Relaxed surfaces of CuMg4O5 (I4/m)

Miller indices refer to the conventional cell with roughly a = 6.6 Å, c = 4.3 Å. A slab's termination, or an adsorbate's site, needn't be the most stable one. Unless it was free, the lattice is the bulk crystal's, which may come from another functional.

A (310) slab (10 Cu, 40 Mg and 50 O atoms), relaxed in r2SCAN+rVV10:
100
Lattice="8.2863 0 0 2.0714 10.2942 0 0 0 23.2354" pbc="T T F"
O 4.143 2.039 7.079
O 8.286 2.039 7.079
Cu 4.144 8.24 7.225
Cu 8.287 8.24 7.225
Mg 0 0.002 7.307
Mg 4.143 0.002 7.307
Mg 2.072 2.057 7.276
Mg 6.215 2.057 7.276
O 2.071 4.125 7.286
Mg 4.143 4.088 7.299
O 6.215 4.125 7.286
Mg 8.286 4.088 7.299
Mg 2.071 6.202 7.298
O 4.143 6.233 7.262
Mg 6.215 6.202 7.298
O 8.286 6.233 7.262
O 2.071 8.255 7.3
O 6.214 8.255 7.3
O 4.143 10.235 7.315
O 8.286 10.235 7.315
O 2.072 6.173 9.343
O 6.215 6.173 9.343
O 4.143 0.046 9.44
O 8.286 0.046 9.44
O 2.072 2.063 9.424
Cu 4.143 2.056 9.428
O 6.215 2.063 9.424
Cu 8.286 2.056 9.428
Mg 2.072 4.132 9.428
O 4.143 4.078 9.435
Mg 6.215 4.132 9.428
O 8.286 4.078 9.435
Mg 4.143 6.22 9.438
Mg 8.286 6.22 9.438
Mg 4.143 10.272 9.442
Mg 8.286 10.272 9.442
Mg 2.071 8.216 9.451
Mg 6.215 8.216 9.451
O 4.143 8.237 9.579
O 8.286 8.237 9.579
O 2.071 0.008 11.521
O 6.215 0.008 11.521
Mg 4.143 0.03 11.625
Mg 8.286 0.03 11.625
Mg 2.072 2.038 11.611
Mg 6.215 2.038 11.611
Mg 4.143 4.111 11.603
Mg 8.286 4.111 11.603
O 2.072 4.153 11.573
O 6.215 4.153 11.573
Cu 2.071 6.181 11.618
O 4.143 6.181 11.618
Cu 6.215 6.181 11.618
O 8.286 6.181 11.618
Mg 4.143 8.251 11.633
Mg 8.286 8.251 11.633
O 4.143 2.059 11.715
O 8.286 2.059 11.715
O 2.071 8.208 11.662
O 6.214 8.208 11.662
O 4.143 4.125 13.657
O 8.286 4.125 13.657
Cu 2.072 0.012 13.807
O 4.143 0.004 13.812
Cu 6.215 0.012 13.807
O 8.286 0.004 13.812
O 2.072 2.021 13.796
O 6.215 2.021 13.796
Mg 4.143 2.089 13.793
Mg 8.286 2.089 13.793
Mg 2.072 4.146 13.785
Mg 6.215 4.146 13.785
Mg 4.143 6.141 13.797
Mg 8.286 6.141 13.797
Mg 2.071 8.229 13.807
Mg 6.214 8.229 13.807
O 4.143 8.284 13.8
O 8.286 8.284 13.8
O 2.071 6.188 13.893
O 6.215 6.188 13.893
Mg 2.072 2.066 15.928
O 4.143 2.126 15.92
Mg 6.215 2.066 15.928
O 8.286 2.126 15.92
O 2.072 4.106 15.935
O 6.215 4.106 15.935
Mg 2.072 6.159 15.937
Mg 6.215 6.159 15.937
O 2.071 8.237 15.949
O 6.215 8.237 15.949
Mg 4.143 8.274 15.937
Mg 8.286 8.274 15.937
Mg 4.143 0.01 15.959
Mg 8.286 0.01 15.959
Cu 4.142 4.121 16.01
Cu 8.286 4.121 16.01
O 4.143 6.129 15.974
O 8.286 6.129 15.974
O 2.072 0.029 16.157
O 6.215 0.029 16.157
